Relaxed structures from a DFT study of a Si dangling bond (backed by two Si and one O) near the interface of HfO2/SiO2 on Si(001)

They can include metastable forms and reference structures, such as a clean host or a free molecule. Learned potentials proposed many of the starting structures, and made any amorphous part.

A reaction's end (ClH5Hf33O130Si122), relaxed in r2SCAN:
291
Lattice="10.8885 0 0 0 10.8885 0 1.0762 -0.3654 37.9438" pbc="T T T"
O 2.865 2.725 0.125
O 8.328 8.107 0.179
Si 9.471 9.265 0.245
Si 4.043 3.852 0.269
Si 1.601 1.73 0.399
Si 2.013 7.043 0.357
Si 4.114 9.38 0.395
Si 7.521 1.794 0.548
Si 7.209 6.967 0.477
Si 9.193 3.573 0.583
Si 0.253 8.143 1.521
Si 2.837 0.045 1.59
Si 5.685 2.776 1.633
Si 8.495 0.016 1.695
Si 3.039 5.458 1.702
Si 5.643 8.191 1.723
Si 0.111 2.76 1.835
Si 8.319 5.379 1.774
Si 4.283 1.371 2.953
Si 9.796 6.788 2.975
Si 1.543 9.524 2.977
Si 7.046 9.567 3.026
Si 6.939 4.098 3.139
Si 1.572 4.151 3.05
Si 4.354 6.798 3.109
Si 9.795 1.288 3.175
Si 8.415 8.159 4.347
Si 5.64 0.02 4.362
Si 2.94 2.73 4.355
Si 8.36 2.7 4.421
Si 0.225 5.482 4.418
Si 2.924 8.182 4.366
Si 5.657 5.46 4.514
Si 0.27 10.829 4.473
Si 4.298 9.536 5.743
Si 1.62 1.363 5.769
Si 6.991 1.355 5.761
Si 4.263 4.072 5.781
Si 9.746 4.084 5.755
Si 1.579 6.834 5.759
Si 7.071 6.829 5.785
Si 9.748 9.489 5.774
Si 2.965 0.008 7.142
Si 8.374 -0.011 7.091
Si 0.227 2.718 7.112
Si 5.646 2.72 7.119
Si 8.406 5.441 7.144
Si 2.92 5.462 7.113
Si 0.217 8.145 7.141
Si 5.675 8.184 7.119
Si 9.729 1.349 8.455
Si 4.326 1.37 8.51
Si 1.575 4.102 8.473
Si 7.01 4.072 8.476
Si 4.303 6.801 8.47
Si 9.757 6.798 8.522
Si 1.585 9.509 8.476
Si 7.042 9.541 8.485
Si 11.07 -0.043 9.8
Si 8.357 2.694 9.831
Si 2.965 2.773 9.826
Si 5.656 5.436 9.834
Si 2.965 8.168 9.845
Si 5.708 0.016 9.854
Si 11.112 5.429 9.868
Si 8.383 8.174 9.861
Si 1.575 1.346 11.048
Si 9.695 4.067 11.175
Si 1.601 6.8 11.205
Si 6.991 6.813 11.191
Si 4.372 9.526 11.187
Si 7.041 1.349 11.276
Si 4.332 4.101 11.257
Si 9.727 9.529 11.255
Si 2.987 0.073 12.395
Si 11.057 2.606 12.398
Si 8.338 5.458 12.534
Si 5.693 2.727 12.644
Si 2.984 5.503 12.604
Si 5.694 8.167 12.622
Si 11.13 8.158 12.564
Si 8.348 -0.046 12.689
Si 1.552 3.969 13.649
Si 1.698 9.58 13.736
Si 4.299 1.314 13.925
Si 9.789 1.317 13.945
Si 9.714 6.815 13.896
Si 7.026 4.136 14.005
Si 4.264 6.925 14.057
Si 7.024 9.469 14.141
Si 10.937 5.141 14.926
Si 0.575 0.145 15.138
Si 2.627 2.487 15.078
Si 8.729 2.994 15.184
Si 3.318 8.799 15.246
Si 5.133 10.411 15.228
Si 5.861 5.769 15.314
Si 8.255 7.841 15.469
O 1.596 1.333 15.609
O 9.885 4.097 15.667
O 7.076 6.759 15.784
Cl 1.403 6.168 16.133
O 3.015 3.312 16.421
O 8.086 2.284 16.503
O 11.217 10.153 16.503
H 5.419 -0.039 16.625
O 5.113 5.401 16.714
O 2.602 8.764 16.755
O 8.936 8.116 16.946
H 10.174 1.044 17.545
H 10.526 1.69 17.609
Si 1.308 9.375 17.553
Si 7.788 2.75 18.024
Si 2.539 3.398 17.968
O 6.366 3.52 17.974
O 10.012 5.936 18.002
O 0.988 3.916 18.1
Si 5.25 4.675 18.142
Si 9.803 7.53 18.203
O 11.247 8.264 18.255
O 9.129 3.545 18.514
O 2.693 1.929 18.605
O 3.741 4.29 18.63
Si 10.448 4.512 18.661
O 1.901 10.319 18.722
O 7.452 1.49 18.952
O 5.903 5.606 19.299
Si 2.07 0.802 19.564
O 9.007 7.775 19.628
O 0.6 1.364 19.977
O 6.677 10.08 19.986
O 10.691 4.759 20.229
Si 7.541 0.557 20.254
O 9.145 0.292 20.429
Si 6.362 5.212 20.808
O 2.955 0.589 20.894
Si 10.384 1.07 21.088
O 7.806 4.557 21.086
Si 9.188 8.014 21.227
Hf 5.987 8.821 21.315
O 5.262 4.174 21.437
O 6.363 6.684 21.514
O 7.085 1.219 21.649
O 10.354 8.976 21.599
O 3.235 5.777 21.67
Hf 9.693 4.486 21.843
O 10.004 2.443 21.937
O 4.134 8.252 21.894
O 9.306 6.602 22.079
O 7.844 8.59 22.056
O 2.833 3.16 22.179
Si 3.87 4.384 22.198
O 1.534 7.716 22.16
O 11.016 0.299 22.366
Si 2.998 7.204 22.377
O 5.383 10.297 22.579
Hf 3.137 1.054 22.808
Hf 0.677 9.253 23.138
O 11.277 4.838 23.152
Hf 7.568 6.657 23.334
O 2.569 9.973 23.3
Hf 6.568 0.868 23.538
O 4.895 1.98 23.587
O 1.571 1.832 23.745
O 6.455 5.028 23.82
O 3.825 4.62 23.856
Hf 10.417 1.556 23.986
O 8.391 1.998 24.021
O 8.844 4.884 23.955
O 5.868 7.634 24.046
O 3.333 7.224 24.052
Hf 4.426 9.21 24.125
Hf 1.829 3.847 24.179
Hf 10.417 6.049 24.74
O 11.448 7.844 24.67
O 10.622 10.612 24.75
O 8.717 7.469 24.791
O 6.209 10.165 24.892
Hf 7.487 3.625 25.017
Hf 5.027 5.941 24.986
O 3.704 0.359 25.058
O 10.984 3.099 25.269
O 1.368 5.498 25.474
O 6.565 1.687 25.554
Hf 4.53 2.217 25.728
O 2.704 3.027 25.904
O 5.574 4.029 25.932
Hf 2.146 7.333 26.013
O 3.705 8.791 26.03
O 6.689 6.285 26.326
O 3.749 6.04 26.511
O 8.587 9.782 26.528
O 9.774 6.007 26.614
Hf 6.803 -0.231 26.758
Hf 8.284 7.601 26.786
Hf 10.506 10.428 26.798
O 1.442 0.789 26.852
O 7.984 3.77 26.909
O 1.27 9.133 26.873
Hf 3.007 10.489 26.906
O 9.91 1.464 27.03
Hf 0.928 2.729 27.162
O 4.678 0.901 27.355
O 6.478 8.828 27.556
Hf 6.498 4.928 27.895
O 9.963 7.96 28.02
O 1.935 6.917 28.074
O 7.255 1.143 28.193
O 10.377 3.925 28.205
O 2.229 3.805 28.322
Hf 8.864 2.506 28.377
O 4.894 3.677 28.453
Hf 3.367 5.485 28.494
O 8.01 6.186 28.552
Hf 9.942 5.866 28.752
O 5.213 6.399 28.85
O 2.761 9.733 28.866
O 10.608 10.346 28.88
Hf 0.824 8.523 28.979
Hf 5.587 1.889 29.205
O 0.914 1.879 29.348
O 7.288 3.481 29.404
Hf 5.754 8.339 29.388
O 5.399 10.496 29.661
O 3.717 1.517 29.897
O 11.057 6.947 30.113
Hf 2.347 2.981 30.2
O 9.267 1.892 30.272
O 2.897 5.122 30.381
O 7.37 8.214 30.366
Hf 3.594 10.373 30.52
Hf 10.89 0.502 30.587
O 9.526 4.676 30.74
O 4.392 8.48 30.887
O 0.914 9.371 30.886
O 5.841 2.51 31.236
Hf 7.918 3.253 31.393
O 1.934 0.867 31.604
O 1.045 3.698 31.652
Si 7.7 8.413 31.935
Si 10.566 4.513 31.957
O 3.492 3.388 32.07
O 7.061 4.937 32.07
Hf 11.154 7.876 32.136
O 9.161 7.853 32.198
O 9.87 0.101 32.275
O 2.384 7.22 32.256
O 7.449 9.961 32.305
Si 4.821 2.605 32.51
Hf 2.504 5.193 32.457
O 7.797 1.715 32.627
O 11.224 5.823 32.621
O 3.198 9.844 32.697
O 6.491 7.598 32.753
Si 8.396 0.254 32.916
O 4.249 1.122 32.881
O 4.714 5.951 32.941
Si 2.735 0.481 32.991
Hf 4.045 7.96 32.955
O 9.749 3.598 33.06
Si 6.364 5.945 33.088
O 5.434 3.319 33.842
O 11.188 8.725 33.926
O 1.913 0.782 34.312
O 2.426 5.202 34.418
O 8.25 0.068 34.539
O 7.176 5.841 34.5
Si 9.971 3.442 34.721
O 3.403 7.622 34.813
O 11.497 2.887 35.061
O 9.248 7.47 35.233
O 3.477 2.544 35.322
O 8.777 2.514 35.251
O 9.628 4.917 35.274
Si 1.945 1.962 35.435
Si 5.104 2.8 35.369
Si 2.431 6.456 35.436
Si 10.745 8.141 35.355
O 6.188 1.571 35.518
Si 8.475 6.063 35.463
Si 7.801 1.244 35.552
O 11.812 6.983 35.726
O 5.435 3.809 36.609
O 10.8 9.227 36.593
O 1.856 1.271 36.899
O 2.862 5.884 36.897
O 8.152 0.778 37.049
O 7.856 5.995 36.964
H 5.841 9.585 37.127
H 10.757 3.632 37.2
O 4.109 7.878 37.864

A reaction's end (ClH5Hf33O130Si122), relaxed in HSE06:
291
Lattice="10.8885 0 0 0 10.8885 0 1.0762 -0.3654 37.9438" pbc="T T T"
O 2.862 2.724 0.163
O 8.326 8.114 0.216
Si 4.04 3.847 0.287
Si 9.47 9.265 0.26
Si 1.602 1.726 0.423
Si 2.013 7.055 0.371
Si 4.111 9.393 0.423
Si 7.207 6.974 0.496
Si 7.515 1.797 0.576
Si 9.182 3.574 0.618
Si 0.25 8.149 1.539
Si 2.835 0.054 1.62
Si 8.493 0.017 1.71
Si 5.68 2.782 1.657
Si 3.036 5.464 1.711
Si 5.64 8.197 1.742
Si 8.312 5.387 1.798
Si 0.109 2.763 1.853
Si 4.278 1.381 2.976
Si 9.792 6.797 2.99
Si 1.534 9.532 2.995
Si 7.042 9.575 3.041
Si 1.568 4.162 3.061
Si 4.349 6.804 3.121
Si 9.79 1.293 3.188
Si 6.931 4.107 3.156
Si 5.638 0.03 4.375
Si 2.934 2.744 4.367
Si 8.356 2.708 4.428
Si 0.222 5.493 4.429
Si 2.919 8.191 4.375
Si 8.412 8.169 4.359
Si 5.65 5.471 4.528
Si 0.263 10.838 4.487
Si 1.613 1.378 5.776
Si 6.988 1.367 5.77
Si 4.255 4.086 5.792
Si 9.74 4.095 5.76
Si 1.574 6.85 5.769
Si 7.065 6.841 5.793
Si 4.292 9.546 5.75
Si 9.74 9.501 5.785
Si 2.959 0.024 7.143
Si 8.367 0.002 7.1
Si 0.22 2.734 7.116
Si 5.644 2.735 7.123
Si 2.915 5.479 7.12
Si 8.401 5.454 7.146
Si 0.212 8.164 7.148
Si 5.668 8.197 7.122
Si 4.321 1.385 8.506
Si 9.722 1.368 8.457
Si 1.566 4.123 8.475
Si 7.006 4.088 8.479
Si 4.3 6.816 8.475
Si 9.75 6.813 8.52
Si 1.577 9.536 8.479
Si 7.032 9.553 8.489
Si 11.062 -0.014 9.806
Si 8.354 2.714 9.832
Si 2.963 2.794 9.814
Si 5.656 5.453 9.839
Si 2.958 8.191 9.836
Si 5.699 0.033 9.852
Si 11.104 5.451 9.867
Si 8.372 8.182 9.857
Si 1.568 1.389 11.044
Si 4.325 4.113 11.249
Si 9.688 4.094 11.175
Si 1.592 6.833 11.194
Si 6.994 6.822 11.202
Si 4.358 9.544 11.181
Si 9.709 9.545 11.241
Si 7.033 1.368 11.267
Si 2.97 0.1 12.377
Si 11.07 2.665 12.401
Si 5.686 2.741 12.635
Si 2.976 5.529 12.575
Si 8.342 5.468 12.556
Si 5.688 8.189 12.609
Si 11.111 8.183 12.551
Si 8.334 -0.033 12.671
Si 1.538 4.057 13.672
Si 1.664 9.623 13.716
Si 4.285 1.325 13.903
Si 9.791 1.335 13.891
Si 9.735 6.827 13.906
Si 7.018 4.129 14.014
Si 4.265 6.925 14.024
Si 7.009 9.487 14.131
Si 2.633 2.541 15.03
Si 10.944 5.191 15.033
Si 0.565 0.212 15.133
Si 8.74 2.971 15.161
Si 3.281 8.785 15.169
Si 5.097 10.408 15.202
Si 5.861 5.778 15.3
Si 8.25 7.856 15.443
O 1.575 1.417 15.557
O 9.852 4.094 15.628
O 7.068 6.779 15.746
H 0.844 5.806 16.122
O 3.042 3.348 16.379
O 8.224 2.181 16.494
H 5.365 -0.055 16.605
O 2.472 8.67 16.633
O 11.223 10.319 16.566
O 5.124 5.426 16.71
O 8.929 8.115 16.925
Si 1.292 9.395 17.497
O 6.483 3.534 17.798
Si 2.592 3.394 17.93
Si 7.886 2.742 17.974
O 10.087 5.964 17.976
O 1.082 4.008 18.08
Si 5.333 4.627 18.091
Si 9.802 7.544 18.18
O 11.229 8.312 18.213
O 9.227 3.54 18.447
O 2.664 1.901 18.529
O 3.847 4.192 18.603
Si 10.514 4.537 18.636
O 2.08 10.238 18.669
O 7.497 1.571 18.983
Cl 4.506 8.206 18.963
H 3.606 9.165 18.989
O 5.984 5.51 19.277
Si 2.098 0.769 19.511
O 9.027 7.777 19.607
O 0.58 1.22 19.861
O 6.69 10.16 19.989
O 10.703 4.76 20.209
Si 7.554 0.611 20.27
O 9.141 0.292 20.456
O 2.965 0.593 20.847
Si 6.366 5.172 20.816
Si 10.417 1.043 21.055
O 7.808 4.533 21.118
Si 9.165 8.003 21.213
Hf 5.935 8.812 21.203
O 5.253 4.151 21.433
O 6.32 6.652 21.495
O 10.316 8.959 21.644
O 7.09 1.282 21.651
O 3.252 5.78 21.691
Hf 9.708 4.482 21.832
O 10.071 2.433 21.887
O 7.789 8.55 21.979
O 9.289 6.587 22.051
O 4.16 8.253 22.05
O 2.826 3.161 22.167
Si 3.87 4.373 22.204
O 1.56 7.728 22.15
O 11.073 0.294 22.331
Si 3.002 7.188 22.427
O 5.398 10.287 22.542
Hf 3.13 1.04 22.79
Hf 0.684 9.247 23.141
O 11.273 4.83 23.154
Hf 7.544 6.644 23.31
O 2.571 9.983 23.293
Hf 6.562 0.859 23.511
O 4.875 1.953 23.569
O 1.586 1.835 23.739
O 6.459 5.011 23.833
O 3.831 4.593 23.86
O 8.846 4.873 23.936
Hf 10.435 1.555 23.952
O 8.411 1.996 24.006
O 3.313 7.181 24.092
O 5.871 7.592 24.095
Hf 4.456 9.186 24.102
Hf 1.83 3.844 24.19
Hf 10.405 6.043 24.734
O 11.447 7.834 24.665
O 10.627 10.621 24.731
O 8.703 7.439 24.776
O 6.22 10.156 24.871
Hf 7.496 3.613 25.018
Hf 5.031 5.91 25.014
O 3.707 0.351 25.061
O 10.992 3.073 25.264
O 6.564 1.681 25.514
O 1.352 5.489 25.474
Hf 4.525 2.198 25.706
O 2.703 3.019 25.906
O 5.58 4.008 25.944
Hf 2.147 7.32 26.017
O 3.694 8.786 26.011
O 6.687 6.265 26.351
O 3.742 6.025 26.528
O 8.6 9.768 26.516
O 9.76 5.999 26.607
Hf 6.818 -0.239 26.737
Hf 8.286 7.581 26.78
Hf 10.519 10.431 26.79
O 1.447 0.777 26.854
O 7.976 3.753 26.916
O 1.27 9.125 26.873
Hf 3.014 10.475 26.9
O 9.922 1.459 27.046
Hf 0.93 2.715 27.168
O 4.684 0.903 27.345
O 6.491 8.835 27.559
Hf 6.503 4.917 27.913
O 9.967 7.934 28.018
O 1.936 6.908 28.08
O 7.25 1.139 28.174
O 10.374 3.916 28.206
O 2.229 3.792 28.332
Hf 8.863 2.496 28.381
O 4.899 3.684 28.484
Hf 3.371 5.474 28.506
O 8.016 6.175 28.561
Hf 9.947 5.861 28.748
O 5.211 6.403 28.859
O 2.767 9.722 28.866
O 10.612 10.33 28.869
Hf 0.824 8.513 28.974
Hf 5.586 1.875 29.205
O 0.915 1.869 29.364
O 7.29 3.461 29.416
Hf 5.761 8.345 29.392
O 5.392 10.495 29.657
O 3.719 1.51 29.903
O 11.053 6.942 30.114
Hf 2.349 2.974 30.211
O 9.258 1.866 30.27
O 2.885 5.107 30.39
O 7.371 8.232 30.378
Hf 3.591 10.37 30.523
Hf 10.884 0.486 30.583
O 9.538 4.641 30.769
O 4.407 8.489 30.898
O 0.907 9.36 30.881
O 5.851 2.485 31.25
Hf 7.922 3.238 31.402
O 1.936 0.849 31.611
O 1.061 3.684 31.677
Si 7.713 8.412 31.943
Si 10.582 4.493 31.981
O 3.51 3.388 32.069
O 7.07 4.917 32.098
Hf 11.161 7.863 32.137
O 9.172 7.849 32.195
O 9.879 0.094 32.281
O 2.399 7.212 32.263
O 7.466 9.953 32.338
Si 4.826 2.592 32.517
Hf 2.516 5.187 32.467
O 7.821 1.709 32.643
O 11.242 5.813 32.618
O 3.204 9.84 32.702
O 6.511 7.588 32.758
Si 8.414 0.249 32.935
O 4.242 1.117 32.889
Si 2.734 0.472 32.999
O 4.734 5.955 32.957
Hf 4.058 7.957 32.959
O 9.782 3.592 33.1
Si 6.382 5.941 33.103
O 5.428 3.298 33.857
O 11.185 8.708 33.933
O 1.918 0.78 34.321
O 2.441 5.215 34.429
O 7.191 5.844 34.516
O 8.271 0.07 34.559
Si 9.991 3.436 34.755
O 3.421 7.631 34.819
O 11.513 2.879 35.106
O 3.488 2.519 35.349
O 8.8 2.504 35.278
O 9.631 4.905 35.311
O 9.265 7.456 35.257
Si 5.112 2.781 35.383
Si 2.451 6.469 35.442
Si 10.757 8.135 35.367
O 6.206 1.565 35.528
Si 1.957 1.943 35.458
Si 8.485 6.057 35.486
Si 7.818 1.241 35.571
O 11.835 6.993 35.741
O 5.436 3.784 36.629
O 10.801 9.216 36.61
O 1.873 1.248 36.92
O 2.879 5.906 36.908
O 7.859 6.003 36.983
O 8.152 0.789 37.075
H 10.738 3.629 37.232
H 5.834 9.601 37.157
O 4.101 7.899 37.899

A reaction's end (ClH5Hf33O130Si122), relaxed in HSE06:
291
Lattice="10.8885 0 0 0 10.8885 0 1.0762 -0.3654 37.9438" pbc="T T T"
O 2.855 2.729 0.157
O 8.317 8.119 0.21
Si 4.032 3.852 0.286
Si 9.462 9.269 0.259
Si 1.596 1.73 0.42
Si 2.004 7.057 0.369
Si 4.101 9.395 0.416
Si 7.2 6.979 0.493
Si 7.508 1.802 0.573
Si 9.174 3.577 0.613
Si 0.241 8.151 1.535
Si 2.827 0.056 1.614
Si 8.484 0.021 1.706
Si 5.671 2.785 1.653
Si 3.027 5.467 1.708
Si 5.63 8.2 1.735
Si 0.1 2.765 1.847
Si 8.304 5.39 1.792
Si 4.268 1.384 2.97
Si 9.782 6.8 2.984
Si 1.525 9.536 2.99
Si 7.031 9.579 3.033
Si 1.558 4.164 3.054
Si 4.339 6.808 3.116
Si 9.781 1.297 3.183
Si 6.922 4.111 3.151
Si 5.627 0.032 4.367
Si 2.924 2.746 4.36
Si 8.346 2.712 4.422
Si 0.21 5.493 4.42
Si 2.909 8.194 4.369
Si 8.4 8.172 4.351
Si 5.64 5.474 4.522
Si 0.253 10.841 4.481
Si 4.281 9.55 5.742
Si 1.602 1.38 5.769
Si 6.976 1.37 5.76
Si 4.244 4.087 5.784
Si 9.73 4.099 5.753
Si 1.562 6.849 5.758
Si 7.052 6.848 5.785
Si 9.728 9.503 5.777
Si 2.948 0.026 7.135
Si 8.354 0.004 7.088
Si 0.209 2.736 7.107
Si 5.63 2.735 7.114
Si 2.903 5.48 7.109
Si 8.388 5.46 7.134
Si 5.656 8.202 7.116
Si 11.088 8.16 7.136
Si 9.71 1.368 8.444
Si 4.308 1.387 8.501
Si 1.557 4.123 8.465
Si 6.993 4.094 8.462
Si 4.282 6.821 8.463
Si 9.734 6.817 8.51
Si 1.568 9.529 8.463
Si 7.019 9.562 8.482
Si 11.05 -0.025 9.781
Si 8.338 2.718 9.811
Si 2.95 2.795 9.81
Si 5.64 5.457 9.818
Si 11.09 5.452 9.85
Si 2.944 8.192 9.832
Si 8.359 8.192 9.849
Si 5.683 0.035 9.851
Si 1.559 1.365 11.019
Si 4.315 4.127 11.237
Si 9.68 4.087 11.152
Si 1.566 6.835 11.183
Si 6.967 6.833 11.179
Si 4.35 9.538 11.184
Si 9.701 9.555 11.233
Si 7.015 1.387 11.254
Si 2.958 0.094 12.374
Si 11.047 2.627 12.366
Si 8.321 5.472 12.507
Si 8.325 -0.007 12.648
Si 5.675 2.761 12.634
Si 2.956 5.536 12.557
Si 5.675 8.181 12.621
Si 11.094 8.188 12.55
Si 1.547 3.997 13.603
Si 1.656 9.618 13.724
Si 4.276 1.332 13.892
Si 9.772 1.343 13.9
Si 9.679 6.832 13.875
Si 7.021 4.169 13.995
Si 4.212 6.931 14.032
Si 7.019 9.517 14.103
Si 10.932 5.164 14.874
Si 2.619 2.521 15.039
Si 0.543 0.197 15.133
Si 8.733 3.009 15.156
Si 3.286 8.825 15.199
Si 5.111 10.427 15.187
Si 5.824 5.797 15.282
Si 8.221 7.885 15.439
O 1.552 1.403 15.557
O 9.9 4.107 15.613
O 6.902 6.962 15.657
Cl 1.393 6.175 16.086
O 3.031 3.314 16.391
O 8.16 2.277 16.493
O 11.19 10.285 16.546
H 5.39 -0.028 16.585
O 5.202 5.342 16.714
O 2.551 8.808 16.694
H 8.279 5.152 16.89
O 8.909 8.028 16.934
H 7.676 5.407 17.229
Si 1.287 9.424 17.526
Si 2.573 3.375 17.942
Si 7.853 2.707 18.022
O 6.392 3.415 18.017
O 1.043 3.918 18.101
Si 5.304 4.601 18.136
O 10.112 5.928 18.064
Si 9.818 7.513 18.194
O 11.226 8.302 18.199
O 9.204 3.493 18.51
O 2.696 1.902 18.568
O 3.79 4.238 18.607
Si 10.508 4.479 18.684
O 1.928 10.297 18.721
O 7.558 1.423 18.927
O 5.95 5.541 19.289
Si 2.066 0.793 19.54
O 9.038 7.771 19.625
O 0.572 1.322 19.916
O 6.691 10.057 19.979
Si 7.565 0.522 20.252
O 10.729 4.691 20.256
O 9.154 0.236 20.493
Si 6.376 5.176 20.812
O 2.937 0.612 20.88
Si 10.408 1.038 21.081
O 7.814 4.523 21.107
Si 9.201 7.987 21.227
Hf 5.999 8.79 21.3
O 5.263 4.16 21.445
O 6.368 6.653 21.502
O 7.076 1.209 21.622
O 10.351 8.947 21.646
O 3.245 5.77 21.684
O 10.03 2.407 21.935
Hf 9.703 4.457 21.854
O 4.152 8.236 21.891
O 7.85 8.547 22.043
O 9.311 6.569 22.063
O 2.835 3.163 22.193
Si 3.877 4.378 22.21
O 1.558 7.715 22.163
O 11.083 0.288 22.35
Si 3.017 7.199 22.384
O 5.428 10.257 22.578
Hf 3.125 1.05 22.794
Hf 0.703 9.243 23.145
O 11.273 4.817 23.17
Hf 7.577 6.638 23.327
O 2.604 9.966 23.294
Hf 6.578 0.859 23.516
O 4.888 1.943 23.572
O 1.583 1.834 23.753
O 6.467 5.015 23.835
O 3.838 4.609 23.864
Hf 10.437 1.551 23.971
O 8.402 1.99 24.013
O 8.851 4.874 23.958
O 5.882 7.614 24.049
O 3.351 7.22 24.055
Hf 4.449 9.202 24.129
Hf 1.839 3.844 24.195
Hf 10.423 6.042 24.744
O 11.462 7.836 24.676
O 10.636 10.615 24.744
O 8.725 7.444 24.788
O 6.218 10.169 24.895
Hf 7.495 3.614 25.026
Hf 5.042 5.928 25
O 3.708 0.348 25.075
O 10.996 3.078 25.276
O 6.568 1.688 25.529
O 1.373 5.495 25.475
Hf 4.534 2.2 25.711
O 2.711 3.019 25.91
O 5.583 4.018 25.944
Hf 2.159 7.327 26.021
O 3.709 8.788 26.03
O 6.695 6.28 26.339
O 3.756 6.037 26.519
O 8.606 9.773 26.525
O 9.78 6.004 26.618
Hf 6.826 -0.233 26.755
Hf 8.298 7.589 26.788
Hf 10.525 10.433 26.799
O 1.453 0.781 26.865
O 7.982 3.763 26.92
O 1.282 9.13 26.881
Hf 3.018 10.482 26.916
O 9.924 1.461 27.05
Hf 0.935 2.719 27.173
O 4.688 0.912 27.354
O 6.5 8.838 27.567
Hf 6.508 4.928 27.907
O 9.975 7.944 28.024
O 1.946 6.913 28.077
O 7.256 1.148 28.186
O 10.381 3.921 28.212
O 2.235 3.797 28.332
Hf 8.869 2.504 28.386
O 4.905 3.694 28.481
Hf 3.379 5.477 28.502
O 8.022 6.184 28.555
Hf 9.953 5.866 28.754
O 5.216 6.41 28.856
O 2.773 9.727 28.879
O 10.62 10.335 28.877
Hf 0.833 8.518 28.981
Hf 5.591 1.888 29.208
O 0.919 1.876 29.366
O 7.295 3.472 29.417
Hf 5.766 8.348 29.396
O 5.401 10.5 29.659
O 3.725 1.519 29.906
O 11.064 6.944 30.116
Hf 2.352 2.981 30.212
O 9.265 1.877 30.274
O 2.894 5.115 30.386
O 7.376 8.231 30.38
Hf 3.604 10.379 30.531
Hf 10.89 0.493 30.589
O 9.54 4.653 30.767
O 4.413 8.496 30.903
O 0.906 9.365 30.888
O 5.852 2.497 31.251
Hf 7.926 3.247 31.405
O 1.94 0.855 31.611
O 1.063 3.694 31.673
Si 7.715 8.416 31.946
Si 10.583 4.502 31.98
O 3.51 3.395 32.069
O 7.071 4.927 32.095
Hf 11.162 7.87 32.143
O 9.173 7.853 32.197
O 9.88 0.102 32.283
O 2.402 7.221 32.263
O 7.468 9.958 32.333
Si 4.827 2.601 32.517
Hf 2.518 5.195 32.465
O 7.818 1.714 32.64
O 11.244 5.82 32.621
O 3.208 9.847 32.705
O 6.511 7.595 32.761
Si 8.413 0.255 32.934
O 4.245 1.123 32.885
Si 2.737 0.479 33
O 4.734 5.961 32.956
Hf 4.06 7.962 32.964
O 9.78 3.598 33.094
Si 6.382 5.947 33.102
O 5.427 3.307 33.856
O 11.184 8.717 33.935
O 1.917 0.785 34.319
O 2.441 5.22 34.425
O 7.189 5.847 34.515
O 8.266 0.075 34.557
Si 9.988 3.441 34.751
O 3.42 7.634 34.821
O 11.511 2.885 35.099
O 3.485 2.526 35.343
O 8.796 2.508 35.271
O 9.629 4.91 35.305
O 9.262 7.461 35.253
Si 5.108 2.788 35.383
Si 2.448 6.471 35.442
Si 10.754 8.14 35.367
O 6.202 1.571 35.524
Si 1.954 1.95 35.456
Si 8.483 6.062 35.484
Si 7.813 1.247 35.568
O 11.831 6.997 35.736
O 5.431 3.791 36.627
O 10.797 9.221 36.609
O 1.868 1.254 36.915
O 2.871 5.905 36.906
O 7.856 6.006 36.979
O 8.147 0.794 37.071
H 5.822 9.602 37.149
H 10.727 3.631 37.225
O 4.09 7.901 37.893
